Relaxed point defects in CuP15 (P21/m)

Each is one defect in a periodic cell, named by the atoms that it adds and removes. Nearby atoms may have rearranged, and its site needn't be the most stable one. Unless it was free, the lattice is the bulk crystal's, which may come from another functional.

One Cu vacancy (Cu3P60, charge -1), loosely relaxed in r2SCAN+rVV10:
63
Lattice="9.6513 -7.1118 0.1874 -9.6513 -7.1118 -0.1874 -0.1068 -7.1118 -10.1767" pbc="T T T"
P -7.362 -13.626 -8.811
P 2.275 -13.626 -8.658
P 2.278 -11.277 -8.658
P 2.289 -18.384 -8.624
P -4.15 -11.316 -8.55
P -4.151 -13.577 -8.548
P -0.969 -13.578 -8.455
P -0.967 -11.321 -8.454
P -0.966 -18.432 -8.447
P 5.521 -13.585 -8.305
P 8.684 -13.577 -8.259
P 5.523 -11.314 -8.308
P -5.862 -14.102 -7.306
P -5.861 -10.791 -7.308
P 0.724 -17.93 -7.15
P 0.726 -14.063 -7.158
P 0.729 -10.831 -7.16
P 3.761 -14.105 -7.133
P -2.599 -14.044 -7.05
P -2.597 -10.845 -7.054
P 3.764 -10.791 -7.136
P 0.723 -6.962 -7.15
P -2.573 -6.959 -7.024
P 7.079 -10.822 -6.84
Cu 0.668 -15.994 -5.926
Cu 0.665 -8.896 -5.929
P -6.168 -12.445 -5.835
P 1.085 -12.447 -5.676
P 3.425 -12.446 -5.685
P 1.051 -5.334 -5.691
P -2.666 -12.443 -5.625
P 6.987 -12.444 -5.412
P -7.092 -8.886 -4.781
P 2.555 -8.903 -4.592
P -3.511 -8.926 -4.52
P -1.138 -15.949 -4.445
P -1.139 -8.949 -4.445
P 6.143 -8.86 -4.332
Cu -0.781 -5.34 -4.262
P -7.168 -10.519 -3.362
P 2.43 -14.387 -3.152
P 2.483 -7.264 -3.179
P 2.43 -10.513 -3.149
P -3.885 -7.219 -3.12
P -3.844 -10.536 -3.006
P -0.826 -7.257 -3.042
P -0.828 -3.418 -3.043
P -0.856 -14.362 -2.91
P 5.766 -10.564 -2.93
P -0.855 -10.531 -2.907
P 5.807 -7.248 -2.821
P -5.63 -10.007 -1.882
P -8.786 -7.814 -1.886
P -5.624 -7.735 -1.909
P 0.866 -9.966 -1.696
P 4.026 -10.045 -1.72
P 4.021 -7.773 -1.698
P 0.874 -7.71 -1.746
P 0.87 -2.959 -1.746
P -2.406 -7.623 -1.568
P -2.406 -3.048 -1.566
P -2.398 -9.959 -1.472
P 7.253 -7.822 -1.286

One P vacancy (Cu4P59, charge +1), relaxed in r2SCAN+rVV10:
63
Lattice="9.6513 -7.1118 0.1874 -9.6513 -7.1118 -0.1874 -0.1068 -7.1118 -10.1767" pbc="T T T"
P -7.491 -11.622 -8.935
P 2.198 -11.466 -8.812
P -7.285 -13.934 -8.729
P 2.341 -13.799 -8.617
P -4.215 -11.539 -8.641
P -1.024 -11.52 -8.617
P -0.986 -13.775 -8.458
P -4.145 -13.804 -8.407
P 5.564 -13.44 -8.228
P 5.509 -11.21 -8.186
P 8.964 -13.043 -8.044
P -5.988 -10.897 -7.511
P 0.509 -18.338 -7.283
P 0.644 -10.966 -7.323
P -2.631 -10.895 -7.251
P 3.578 -10.737 -7.292
P 0.733 -14.245 -7.182
P -5.839 -14.212 -7.119
P 0.788 -7.15 -7.089
P 3.825 -14.059 -7.013
P -2.402 -6.739 -7.045
P -2.548 -14.129 -6.943
P 6.583 -10.545 -6.411
Cu 0.508 -16.259 -6.033
Cu 0.658 -9.094 -5.951
P -6.176 -12.401 -5.856
P 0.998 -12.509 -5.771
P -2.673 -12.384 -5.671
P 3.325 -12.323 -5.711
P 1.176 -5.463 -5.657
P 7.245 -12.218 -5.421
P -7.223 -9.176 -4.903
P -3.485 -8.952 -4.678
P -1.235 -15.989 -4.466
P 2.531 -9.065 -4.536
P -1.136 -8.932 -4.519
Cu -0.817 -12.367 -4.3
P 6.035 -8.8 -4.234
Cu -0.636 -5.245 -4.175
P 2.38 -14.459 -3.55
P -3.856 -7.178 -3.396
P -7.254 -10.554 -3.227
P 2.442 -7.324 -3.245
P -0.886 -14.298 -3.077
P -3.918 -10.491 -3.102
P -0.841 -7.231 -3.106
P 2.409 -10.567 -2.962
P -0.871 -10.477 -2.965
P -0.845 -3.328 -2.936
P 5.719 -10.467 -2.782
P 5.751 -7.126 -2.784
P -5.676 -7.566 -2.247
P 0.911 -14.714 -1.923
P -5.636 -9.813 -1.943
P 0.831 -7.675 -1.782
P 3.954 -7.672 -1.681
P -2.493 -7.568 -1.716
P 0.834 -2.728 -1.663
P -2.478 -9.92 -1.566
P 0.779 -9.931 -1.629
P 3.989 -9.939 -1.563
P -2.417 -2.87 -1.473
P 7.288 -7.634 -1.311

One P vacancy (Cu4P59, charge +3), loosely relaxed in r2SCAN+rVV10:
63
Lattice="9.6513 -7.1118 0.1874 -9.6513 -7.1118 -0.1874 -0.1068 -7.1118 -10.1767" pbc="T T T"
P 2.21 -13.534 -8.736
P 2.208 -11.189 -8.683
P -7.284 -14.415 -8.569
P -0.77 -18.403 -8.504
P 8.732 -13.566 -8.356
P -1.082 -13.54 -8.416
P 5.494 -13.464 -8.424
P -1.116 -11.285 -8.42
P 5.52 -11.188 -8.369
P -4.462 -11.469 -8.283
P -4.287 -13.719 -8.23
P 3.742 -14.072 -7.269
P 0.685 -14.039 -7.217
P 0.637 -10.787 -7.171
P 3.733 -10.724 -7.157
P 0.627 -7.06 -7.155
P -2.59 -6.94 -7.184
P 0.839 -17.873 -7.088
P -6.217 -10.826 -6.992
P -2.761 -10.807 -6.985
P -5.988 -14.269 -6.93
P -2.588 -14.073 -6.894
P 7.177 -10.723 -6.945
Cu 0.593 -15.952 -5.938
Cu 0.561 -8.907 -5.868
P 3.419 -12.443 -5.768
P 1.039 -12.429 -5.742
P 0.921 -5.366 -5.746
P -6.485 -12.5 -5.615
P 7.083 -12.405 -5.569
P -2.719 -12.409 -5.521
P -7.2 -8.972 -4.822
P 2.496 -8.719 -4.689
P -1.14 -15.992 -4.454
P -3.458 -8.839 -4.476
P -1.146 -8.859 -4.406
Cu -0.766 -12.419 -4.285
P 6.211 -8.868 -4.347
Cu -0.832 -5.352 -4.263
P -7.134 -10.593 -3.357
P 2.604 -14.369 -3.252
P 2.585 -10.47 -3.33
P 2.5 -7.149 -3.165
P -3.766 -10.554 -3.076
P -0.785 -14.332 -3.04
P -0.773 -10.536 -3.007
P -3.778 -7.21 -2.986
P -0.796 -3.41 -3.004
P 5.864 -10.529 -2.899
P -0.797 -7.242 -2.941
P 5.878 -7.176 -2.912
P -8.672 -7.732 -2.055
P -5.55 -10.062 -1.925
P 1.01 -10.028 -1.863
P -5.575 -7.788 -1.905
P 4.076 -9.975 -1.803
P 4.102 -7.692 -1.766
P 0.938 -2.915 -1.766
P 0.954 -7.749 -1.735
P -2.315 -10.094 -1.497
P -2.35 -2.919 -1.521
P -2.331 -7.741 -1.442
P 7.327 -7.681 -1.346

One P vacancy (Cu4P59, charge -1), relaxed in r2SCAN+rVV10:
63
Lattice="9.6513 -7.1118 0.1874 -9.6513 -7.1118 -0.1874 -0.1068 -7.1118 -10.1767" pbc="T T T"
P -7.355 -13.611 -8.637
P 2.282 -13.631 -8.639
P -7.354 -11.303 -8.628
P 2.283 -11.277 -8.632
P -4.092 -13.595 -8.52
P -0.952 -13.582 -8.462
P -4.094 -11.306 -8.511
P -0.946 -18.442 -8.407
P 5.513 -13.591 -8.37
P -0.953 -11.325 -8.449
P 5.515 -11.311 -8.363
P 8.706 -13.576 -8.229
P 0.73 -14.083 -7.157
P -2.556 -14.08 -7.054
P 3.792 -14.116 -7.147
P 0.732 -10.821 -7.15
P 3.791 -10.792 -7.139
P -2.612 -6.965 -7.067
P 0.698 -17.994 -7.007
P -5.778 -13.581 -7.043
P -5.78 -11.342 -7.032
P -2.558 -10.843 -7.037
P 0.698 -6.912 -7.015
P 7.039 -10.838 -6.866
Cu 0.673 -16.001 -5.916
Cu 0.675 -8.896 -5.915
P 1.049 -12.456 -5.699
P 3.478 -12.457 -5.661
P -2.664 -12.468 -5.608
P 0.944 -5.345 -5.544
P 6.822 -12.463 -5.448
P -7.074 -8.909 -4.799
P 2.578 -8.893 -4.61
P -1.161 -16.004 -4.478
P -3.543 -8.915 -4.532
P -1.16 -8.913 -4.479
P 6.107 -8.888 -4.343
Cu -0.961 -5.351 -4.268
Cu -0.784 -12.461 -4.242
P -7.172 -10.553 -3.391
P 2.462 -14.419 -3.162
P 2.464 -10.504 -3.169
P 2.481 -7.257 -3.193
P -3.876 -10.576 -3.073
P -3.883 -7.264 -3.058
P -0.829 -14.391 -3.003
P -0.829 -10.531 -3.007
P -0.864 -7.263 -3.034
P -0.864 -3.437 -3.039
P 5.769 -10.547 -2.879
P 5.776 -7.236 -2.873
P -5.636 -10.059 -1.899
P -8.78 -7.816 -1.917
P -5.635 -7.787 -1.877
P 0.864 -7.737 -1.777
P 0.865 -2.967 -1.783
P 0.874 -10 -1.735
P 4.017 -10.032 -1.693
P 4.016 -7.76 -1.702
P -2.4 -10.093 -1.538
P -2.397 -7.747 -1.535
P -2.398 -2.958 -1.54
P 7.255 -7.723 -1.343

One P vacancy (Cu4P59, charge -3), loosely relaxed in r2SCAN+rVV10:
63
Lattice="9.6513 -7.1118 0.1874 -9.6513 -7.1118 -0.1874 -0.1068 -7.1118 -10.1767" pbc="T T T"
P 2.269 -18.468 -8.765
P -7.316 -13.542 -8.793
P -3.74 -11.541 -8.793
P 2.262 -13.427 -8.686
P -1.046 -13.549 -8.463
P -1.403 -11.356 -8.542
P 2.271 -11.086 -8.494
P -4.134 -13.664 -8.444
P 5.536 -13.389 -8.367
P -0.936 -18.263 -8.294
P 8.733 -13.403 -8.305
P 5.54 -11.13 -8.117
P 0.914 -17.932 -7.17
P -5.892 -14.023 -7.167
P 0.721 -13.984 -7.212
P 3.783 -14.05 -7.24
P -2.546 -6.924 -7.158
P 0.732 -6.927 -7.207
P 0.659 -10.758 -7.088
P -2.562 -14.188 -7.024
P -2.755 -10.887 -6.912
P 3.759 -10.741 -6.929
P 7.11 -10.826 -6.627
Cu 0.76 -15.956 -6.003
Cu 0.676 -8.816 -5.919
P 1.06 -12.38 -5.719
P 1.116 -5.341 -5.705
P -2.698 -12.583 -5.578
P -6.329 -12.509 -5.621
P 3.45 -12.518 -5.634
P 6.989 -12.573 -5.367
P -7.076 -8.829 -4.775
P -1.126 -15.993 -4.55
P 2.533 -8.755 -4.551
P -1.141 -8.851 -4.482
P -3.534 -8.815 -4.538
P 6.103 -8.823 -4.384
Cu -0.777 -12.485 -4.29
Cu -0.722 -5.406 -4.274
P -7.199 -10.506 -3.409
P -3.887 -10.553 -3.187
P 2.446 -10.466 -3.243
P 2.479 -14.387 -3.076
P -0.842 -10.555 -3.084
P -0.825 -3.439 -3.108
P -0.817 -14.4 -3.034
P 5.761 -10.536 -2.998
P -3.876 -7.25 -2.957
P 2.441 -7.204 -3.022
P -0.814 -7.298 -2.935
P 5.757 -7.227 -2.84
P -5.622 -10.109 -1.938
P -8.805 -7.809 -1.893
P 0.84 -10.118 -1.769
P 4.025 -10.08 -1.762
P -5.627 -7.84 -1.807
P 0.854 -2.952 -1.777
P -2.419 -10.171 -1.612
P 0.843 -7.88 -1.618
P 4.033 -7.82 -1.626
P -2.398 -3.003 -1.649
P -2.387 -7.823 -1.474
P 7.275 -7.775 -1.373

One P vacancy (Cu4P59, charge -2, atomic moments summing to 0.4 μB), loosely relaxed in r2SCAN+rVV10:
63
Lattice="9.6513 -7.1118 0.1874 -9.6513 -7.1118 -0.1874 -0.1068 -7.1118 -10.1767" pbc="T T T"
P -7.356 -13.664 -8.779
P -3.76 -11.67 -8.833
P 2.267 -13.542 -8.658
P 2.269 -11.189 -8.591
P -0.944 -18.457 -8.53
P -1.234 -11.388 -8.505
P -4.094 -13.767 -8.387
P -1.039 -13.605 -8.404
P 8.694 -13.561 -8.299
P 5.531 -13.509 -8.331
P -7.057 -11.379 -8.263
P 5.54 -11.256 -8.291
P -5.892 -14.092 -7.163
P 3.77 -14.078 -7.166
P 0.727 -14.049 -7.168
P 0.675 -10.816 -7.159
P 0.711 -7.002 -7.157
P 0.707 -17.931 -7.092
P 3.78 -10.755 -7.075
P -2.568 -6.935 -7.063
P -2.723 -10.892 -7.018
P -2.542 -14.173 -6.902
P 7.145 -10.795 -6.869
P -6.46 -12.076 -6.21
Cu 0.679 -15.983 -5.927
Cu 0.664 -8.902 -5.928
P 1.062 -12.402 -5.717
P 3.449 -12.449 -5.661
P 0.944 -5.342 -5.67
P -2.68 -12.482 -5.56
P 7.005 -12.416 -5.442
P -7.089 -8.915 -4.772
P 2.557 -8.924 -4.609
P -1.156 -15.994 -4.491
P -3.536 -8.887 -4.546
P -1.144 -8.893 -4.479
P 6.132 -8.936 -4.366
Cu -0.761 -12.429 -4.258
Cu -0.827 -5.332 -4.201
P -7.207 -10.514 -3.308
P 2.481 -14.396 -3.156
P 2.476 -7.26 -3.233
P -3.886 -10.56 -3.1
P 2.471 -10.498 -3.114
P -3.871 -7.248 -3.05
P -0.815 -14.347 -3.028
P -0.814 -10.516 -3.008
P -0.857 -7.259 -3.009
P -0.84 -3.386 -3.006
P 5.784 -7.222 -2.946
P 5.766 -10.535 -2.84
P -5.615 -10.035 -1.876
P -5.622 -7.766 -1.862
P -8.78 -7.733 -1.914
P 0.883 -7.71 -1.77
P 0.875 -9.967 -1.702
P 4.019 -9.971 -1.65
P 4.035 -7.704 -1.747
P 0.853 -2.879 -1.703
P -2.409 -10.099 -1.558
P -2.401 -7.748 -1.518
P -2.392 -2.899 -1.531
P 7.248 -7.659 -1.39

One interstitial Cu atom (Cu5P60, charge +1), loosely relaxed in r2SCAN+rVV10:
65
Lattice="9.6513 -7.1118 0.1874 -9.6513 -7.1118 -0.1874 -0.1068 -7.1118 -10.1767" pbc="T T T"
P -7.31 -13.739 -8.752
P 2.348 -18.497 -8.651
P 2.349 -13.513 -8.655
P 2.344 -11.159 -8.561
P -0.918 -18.501 -8.495
P -4.078 -13.565 -8.494
P -0.917 -13.508 -8.496
P -4.09 -11.295 -8.492
P -0.917 -11.249 -8.441
P -0.914 -6.536 -8.445
P 5.561 -13.597 -8.311
P 5.576 -11.326 -8.308
P -5.854 -10.797 -7.311
P 0.77 -17.97 -7.215
P -5.772 -14.072 -7.215
P 0.771 -14.037 -7.217
P 3.799 -14.097 -7.127
P -2.491 -14.042 -7.063
P 0.753 -10.788 -7.1
P 0.753 -6.998 -7.099
P -2.54 -10.797 -7.022
P 3.882 -10.821 -7.026
P -2.541 -6.985 -7.029
P 7.16 -10.849 -6.874
Cu 0.709 -16.003 -6.021
Cu 0.598 -8.894 -5.875
Cu 4.222 -8.886 -5.856
P -6.17 -12.403 -5.788
P 1.062 -12.457 -5.687
P 1.062 -5.328 -5.688
P 3.481 -12.492 -5.601
P -2.631 -12.436 -5.611
P 7.018 -12.46 -5.429
P -7.115 -8.891 -4.804
P -1.143 -16.003 -4.583
P -3.555 -8.892 -4.524
P 2.408 -8.891 -4.495
P -1.191 -8.892 -4.435
P 5.992 -8.892 -4.365
Cu -0.774 -5.35 -4.253
Cu -0.771 -12.439 -4.246
P -7.221 -10.517 -3.375
P 2.43 -14.38 -3.182
P -0.855 -14.387 -3.086
P -3.908 -10.554 -3.071
P 2.417 -10.544 -3.089
P -3.907 -7.231 -3.068
P 2.419 -7.241 -3.084
P -0.856 -3.4 -3.092
P -0.867 -10.53 -2.979
P -0.866 -7.255 -2.978
P 5.711 -10.571 -2.932
P 5.712 -7.217 -2.927
P -8.83 -7.763 -1.957
P -5.67 -10.033 -1.902
P -5.669 -7.756 -1.9
P 0.82 -2.91 -1.776
P 0.822 -10.03 -1.678
P 4.013 -10.03 -1.675
P 0.822 -7.755 -1.676
P 4.013 -7.757 -1.67
P -2.43 -2.955 -1.63
P -2.447 -10.071 -1.524
P -2.446 -7.713 -1.522
P 7.223 -7.716 -1.436

One interstitial Cu atom (Cu5P60, charge +3), relaxed in r2SCAN+rVV10:
65
Lattice="9.6513 -7.1118 0.1874 -9.6513 -7.1118 -0.1874 -0.1068 -7.1118 -10.1767" pbc="T T T"
P -7.27 -13.641 -8.823
P -0.89 -13.631 -8.69
P -0.895 -11.288 -8.674
P 2.384 -18.389 -8.614
P 5.533 -13.615 -8.621
P 5.534 -11.289 -8.592
P -0.9 -18.433 -8.504
P 2.39 -13.607 -8.376
P 2.392 -11.321 -8.359
P -4.101 -13.593 -8.348
P 8.754 -13.593 -8.34
P -4.103 -11.331 -8.326
P -2.609 -7.051 -7.327
P 0.761 -17.934 -7.191
P -5.876 -14.156 -7.213
P -2.367 -14.182 -7.166
P 0.642 -14.136 -7.189
P -5.877 -10.796 -7.177
P 0.641 -10.807 -7.172
P 0.76 -7.009 -7.216
P 4.06 -14.172 -7.106
P -2.367 -10.768 -7.133
P 4.056 -10.772 -7.07
P 7.043 -10.778 -7.096
Cu 0.597 -16.035 -5.931
Cu 0.601 -8.907 -5.931
P -6.306 -12.49 -5.765
P -1.984 -12.487 -5.753
P 0.39 -12.479 -5.753
P 0.992 -5.371 -5.756
P 4.316 -12.486 -5.672
P 6.796 -12.487 -5.694
P -7.144 -8.907 -4.841
P 2.506 -8.903 -4.648
P -1.203 -16.017 -4.457
P -3.564 -8.98 -4.534
P -1.201 -8.917 -4.458
Cu -0.948 -5.376 -4.382
P 6.086 -8.812 -4.343
Cu 2.285 -12.483 -4.239
Cu -1.03 -12.485 -3.709
P -7.2 -10.552 -3.43
P 2.359 -14.47 -3.18
P 2.36 -10.481 -3.205
P 2.451 -7.285 -3.203
P -3.947 -7.237 -3.193
P -0.897 -7.247 -3.062
P -0.901 -3.488 -3.09
P -3.894 -10.558 -2.983
P 5.704 -10.587 -3.049
P -0.918 -10.443 -2.864
P -0.917 -14.519 -2.842
P 5.757 -7.273 -2.747
P -5.705 -10.007 -1.91
P -5.661 -7.728 -1.941
P 3.994 -10.137 -1.776
P -8.82 -7.904 -1.848
P 0.829 -7.708 -1.78
P 0.831 -3.05 -1.807
P 0.831 -9.968 -1.674
P 3.946 -7.862 -1.693
P -2.496 -7.588 -1.597
P -2.501 -3.167 -1.625
P -2.478 -9.914 -1.439
P 7.18 -7.959 -1.23

One interstitial Cu atom (Cu5P60, charge -1), loosely relaxed in r2SCAN+rVV10:
65
Lattice="9.6513 -7.1118 0.1874 -9.6513 -7.1118 -0.1874 -0.1068 -7.1118 -10.1767" pbc="T T T"
P -7.313 -13.733 -8.764
P -7.304 -11.411 -8.833
P 2.348 -13.481 -8.645
P 2.339 -11.158 -8.578
P -4.073 -11.451 -8.538
P -0.916 -11.395 -8.474
P -0.911 -18.348 -8.386
P -4.048 -13.72 -8.425
P -0.91 -13.654 -8.39
P 8.735 -13.495 -8.286
P 5.578 -13.443 -8.348
P 5.604 -11.174 -8.237
P -5.8 -10.846 -7.35
P -5.813 -14.105 -7.19
P 0.845 -14.077 -7.15
P 3.851 -14.05 -7.161
P 0.846 -17.923 -7.148
P -2.537 -10.867 -7.087
P 0.722 -10.819 -7.133
P 0.721 -6.96 -7.133
P -2.536 -6.918 -7.086
P 3.838 -10.792 -7.002
P -2.489 -14.138 -6.933
P 7.16 -10.759 -6.741
Cu 1.06 -15.997 -5.962
Cu 0.463 -8.887 -5.967
Cu 3.89 -8.893 -5.867
P -6.15 -12.418 -5.793
P 1.078 -12.445 -5.675
P 1.079 -5.334 -5.675
P 3.499 -12.479 -5.604
P -2.627 -12.433 -5.595
P 7.024 -12.465 -5.406
P -0.797 -16.006 -4.67
P -6.83 -8.889 -4.683
P -3.629 -8.893 -4.477
P 2.174 -8.891 -4.46
P 5.704 -8.891 -4.535
P -1.243 -8.892 -4.424
Cu -0.762 -12.44 -4.246
Cu -0.762 -5.345 -4.246
P -7.138 -10.507 -3.266
P -0.751 -14.448 -3.214
P -0.75 -3.338 -3.212
P 2.514 -14.386 -3.077
P 2.341 -10.543 -3.07
P 5.588 -10.516 -3.126
P 5.585 -7.27 -3.123
P 2.341 -7.243 -3.064
P -3.93 -10.555 -3.01
P -0.877 -10.531 -2.978
P -0.877 -7.254 -2.976
P -3.929 -7.231 -3.01
P -8.809 -7.775 -1.914
P -5.63 -10.039 -1.763
P -5.629 -7.747 -1.763
P 3.974 -10.026 -1.701
P 7.186 -10.035 -1.687
P 3.974 -7.771 -1.7
P 7.186 -7.76 -1.691
P 0.843 -2.901 -1.724
P 0.78 -10.036 -1.641
P 0.779 -7.756 -1.639
P -2.436 -10.077 -1.514
P -2.436 -7.711 -1.513

One interstitial Cu atom (Cu5P60, charge -3), loosely relaxed in r2SCAN+rVV10:
65
Lattice="9.6513 -7.1118 0.1874 -9.6513 -7.1118 -0.1874 -0.1068 -7.1118 -10.1767" pbc="T T T"
P -7.275 -11.473 -8.877
P -7.286 -13.794 -8.76
P -4.071 -11.537 -8.67
P -0.821 -18.348 -8.492
P -4.03 -13.813 -8.474
P 2.347 -13.45 -8.529
P 5.726 -13.387 -8.514
P -0.914 -11.445 -8.525
P -0.893 -13.684 -8.353
P 2.389 -11.228 -8.405
P 8.799 -13.502 -8.347
P 5.668 -11.17 -8.306
P -5.746 -10.919 -7.432
P 0.895 -17.929 -7.196
P -5.772 -14.175 -7.201
P 4.038 -14.077 -7.212
P -2.585 -10.89 -7.212
P -2.465 -6.86 -7.154
P 0.651 -10.874 -7.055
P 0.741 -6.963 -7.139
P 0.827 -13.989 -6.994
P -2.517 -14.121 -6.925
P 3.985 -10.965 -6.861
P 7.279 -10.718 -6.86
Cu 1.066 -16.003 -5.988
Cu 0.439 -8.889 -5.999
Cu 3.939 -8.968 -5.881
P -6.076 -12.443 -5.843
P -2.84 -12.392 -5.658
P 1.144 -5.332 -5.718
P 4.054 -12.698 -5.619
P 0.833 -12.371 -5.568
P 7.227 -12.383 -5.481
P -0.787 -16.014 -4.686
P -6.831 -8.877 -4.706
P -3.659 -8.88 -4.507
P -1.264 -8.871 -4.465
P 2.182 -8.924 -4.518
P 5.718 -8.917 -4.527
Cu -1.023 -12.405 -4.259
Cu -0.624 -5.326 -4.264
P -0.808 -14.425 -3.255
P 2.485 -14.305 -3.182
P -7.122 -10.436 -3.219
P -0.722 -3.324 -3.218
P 2.324 -10.582 -3.13
P 5.585 -10.548 -3.142
P 2.348 -7.282 -3.111
P 5.59 -7.311 -3.11
P -3.922 -7.156 -3.117
P -0.946 -10.508 -3.007
P -0.853 -7.231 -3.043
P -3.964 -10.47 -2.946
P -5.645 -7.585 -1.856
P 0.835 -14.8 -1.794
P 0.761 -10.05 -1.712
P 3.943 -10.059 -1.735
P 7.189 -10.073 -1.7
P -5.647 -9.874 -1.716
P 0.778 -7.771 -1.684
P 3.954 -7.811 -1.714
P 7.189 -7.809 -1.684
P 0.841 -2.81 -1.713
P -2.443 -7.592 -1.59
P -2.439 -9.939 -1.504

One interstitial Cu atom (Cu5P60, charge +2, atomic moments summing to 0.5 μB), loosely relaxed in r2SCAN+rVV10:
65
Lattice="9.6513 -7.1118 0.1874 -9.6513 -7.1118 -0.1874 -0.1068 -7.1118 -10.1767" pbc="T T T"
P -7.286 -13.648 -8.826
P -0.905 -13.629 -8.667
P -0.906 -11.304 -8.658
P 2.368 -18.396 -8.63
P -0.902 -18.442 -8.525
P 5.537 -13.614 -8.477
P 5.538 -11.309 -8.464
P -4.113 -13.601 -8.423
P 2.36 -13.613 -8.427
P -4.112 -11.332 -8.411
P 2.362 -11.321 -8.419
P 8.751 -13.602 -8.349
P 0.758 -17.943 -7.202
P -2.42 -14.165 -7.17
P -5.86 -14.149 -7.245
P 0.637 -14.126 -7.181
P -5.86 -10.798 -7.228
P -2.418 -10.784 -7.152
P 0.638 -10.818 -7.172
P -2.55 -7.028 -7.221
P 0.757 -7.001 -7.211
P 3.967 -14.152 -7.05
P 3.965 -10.793 -7.033
P 7.102 -10.805 -7.012
Cu 0.602 -16.039 -5.94
Cu 0.612 -8.905 -5.941
P -6.242 -12.48 -5.805
P -2.193 -12.481 -5.759
P 0.446 -12.477 -5.736
P 1.031 -5.365 -5.745
P 4.059 -12.479 -5.634
P 7.003 -12.481 -5.604
P -7.148 -8.922 -4.833
P 2.507 -8.901 -4.639
P -1.195 -16.032 -4.467
P -3.556 -8.96 -4.546
P -1.19 -8.913 -4.469
P 6.091 -8.865 -4.354
Cu 2.211 -12.472 -4.27
Cu -0.834 -5.363 -4.34
Cu -0.911 -12.484 -3.854
P -7.203 -10.541 -3.397
P 2.362 -14.456 -3.195
P 2.363 -10.491 -3.203
P 2.449 -7.295 -3.187
P -3.926 -7.222 -3.195
P -0.874 -7.252 -3.055
P -0.875 -3.477 -3.063
P 5.724 -10.617 -3.021
P -3.898 -10.55 -3.008
P -0.913 -14.495 -2.889
P -0.912 -10.465 -2.902
P 5.752 -7.291 -2.797
P -5.652 -7.705 -1.955
P -5.686 -9.982 -1.905
P -8.825 -7.86 -1.867
P 4.001 -10.146 -1.773
P 0.832 -7.736 -1.76
P 0.835 -3.004 -1.772
P 0.825 -9.992 -1.686
P 3.964 -7.87 -1.7
P -2.48 -7.61 -1.603
P -2.482 -3.135 -1.61
P -2.472 -9.945 -1.464
P 7.181 -7.914 -1.263

One interstitial Cu atom (Cu5P60, charge -2, atomic moments summing to 0.5 μB), relaxed in r2SCAN+rVV10:
65
Lattice="9.6513 -7.1118 0.1874 -9.6513 -7.1118 -0.1874 -0.1068 -7.1118 -10.1767" pbc="T T T"
P -7.274 -11.456 -8.868
P -7.278 -13.774 -8.759
P -4.057 -11.513 -8.67
P -0.83 -18.343 -8.461
P -4.026 -13.789 -8.491
P 2.369 -13.47 -8.514
P 5.666 -13.425 -8.492
P -0.89 -11.434 -8.509
P -0.876 -13.679 -8.369
P 8.812 -13.495 -8.351
P 2.373 -11.213 -8.44
P 5.658 -11.164 -8.343
P -5.736 -10.887 -7.434
P 0.893 -17.931 -7.178
P -5.76 -14.14 -7.204
P 4.019 -14.053 -7.171
P -2.567 -10.885 -7.202
P -2.477 -6.902 -7.196
P 0.68 -10.869 -7.053
P 0.746 -6.964 -7.141
P -2.505 -14.134 -6.954
P 0.838 -14.018 -7.013
P 3.975 -10.876 -6.944
P 7.227 -10.741 -6.857
Cu 1.069 -16.012 -5.97
Cu 0.448 -8.888 -5.985
Cu 3.944 -8.931 -5.88
P -6.038 -12.418 -5.835
P -2.789 -12.408 -5.664
P 1.122 -5.334 -5.707
P 4.005 -12.566 -5.6
P 0.898 -12.404 -5.569
P 7.125 -12.44 -5.506
P -0.795 -16.021 -4.685
P -6.826 -8.894 -4.695
P -3.663 -8.884 -4.502
P -1.264 -8.878 -4.464
P 2.192 -8.917 -4.516
P 5.722 -8.89 -4.518
Cu -0.971 -12.419 -4.26
Cu -0.7 -5.325 -4.299
P -0.802 -14.436 -3.248
P 2.496 -14.332 -3.16
P -7.124 -10.466 -3.223
P -0.736 -3.336 -3.218
P 2.328 -10.575 -3.125
P 5.591 -10.532 -3.141
P 2.353 -7.271 -3.113
P 5.586 -7.287 -3.093
P -3.933 -7.176 -3.091
P -3.96 -10.493 -2.962
P -0.932 -10.51 -3.008
P -0.868 -7.233 -3.042
P 0.835 -14.825 -1.791
P -5.646 -7.627 -1.828
P 3.949 -10.056 -1.736
P 7.187 -10.065 -1.693
P 0.766 -10.044 -1.709
P -5.644 -9.916 -1.721
P 0.776 -7.76 -1.697
P 3.948 -7.807 -1.705
P 7.191 -7.797 -1.676
P 0.839 -2.838 -1.719
P -2.442 -7.62 -1.578
P -2.437 -9.973 -1.513
